Relaxed crystal structures

KPt5Ge2 (I4/mcm), relaxed in r2SCAN:
{"group": "I4/mcm", "cell": {"a": 6.788, "c": 15.056}, "sites": [["Pt", "4c", 0, 0, 0], ["Pt", "16l", 0.1446, 0.6446, 0.1003], ["K", "4a", 0, 0, 0.25], ["Ge", "8h", 0.3466, 0.8466, 0]]}

KPt2Ge5 (I4/mcm), relaxed in r2SCAN:
{"group": "I4/mcm", "cell": {"a": 6.793, "c": 16.969}, "sites": [["Ge", "4c", 0, 0, 0], ["Ge", "16l", 0.1447, 0.6447, 0.1028], ["K", "4a", 0, 0, 0.25], ["Pt", "8h", 0.3507, 0.8507, 0]]}

KRu2Ge5 (I4/mcm), relaxed in r2SCAN:
{"group": "I4/mcm", "cell": {"a": 6.409, "c": 17.734}, "sites": [["Ge", "4c", 0, 0, 0], ["Ge", "16l", 0.1402, 0.6402, 0.1048], ["K", "4a", 0, 0, 0.25], ["Ru", "8h", 0.3468, 0.8468, 0]]}

BaIr2Ga4Ge (I4/mcm), relaxed in r2SCAN:
{"group": "I4/mcm", "cell": {"a": 6.62, "c": 16.365}, "sites": [["Ge", "4c", 0, 0, 0], ["Ga", "16l", 0.1392, 0.6392, 0.1089], ["Ba", "4a", 0, 0, 0.25], ["Ir", "8h", 0.3421, 0.8421, 0]]}

Mg4IrGeB2 (I4/mcm), relaxed in r2SCAN:
{"group": "I4/mcm", "cell": {"a": 6.083, "c": 12.681}, "sites": [["Ir", "4c", 0, 0, 0], ["Mg", "16l", 0.1905, 0.6905, 0.1245], ["Ge", "4a", 0, 0, 0.25], ["B", "8h", 0.4014, 0.9014, 0]]}

Ca4Ir2HgGe (I4/mcm), relaxed in r2SCAN:
{"group": "I4/mcm", "cell": {"a": 6.954, "c": 15.891}, "sites": [["Ge", "4c", 0, 0, 0], ["Ca", "16l", 0.1758, 0.6758, 0.1311], ["Hg", "4a", 0, 0, 0.25], ["Ir", "8h", 0.3672, 0.8672, 0]]}

Nb5Ge2Sb (I4/mcm), relaxed in r2SCAN:
{"group": "I4/mcm", "cell": {"a": 6.813, "c": 12.149}, "sites": [["Nb", "4c", 0, 0, 0], ["Nb", "16l", 0.1586, 0.6586, 0.147], ["Sb", "4a", 0, 0, 0.25], ["Ge", "8h", 0.3627, 0.8627, 0]]}
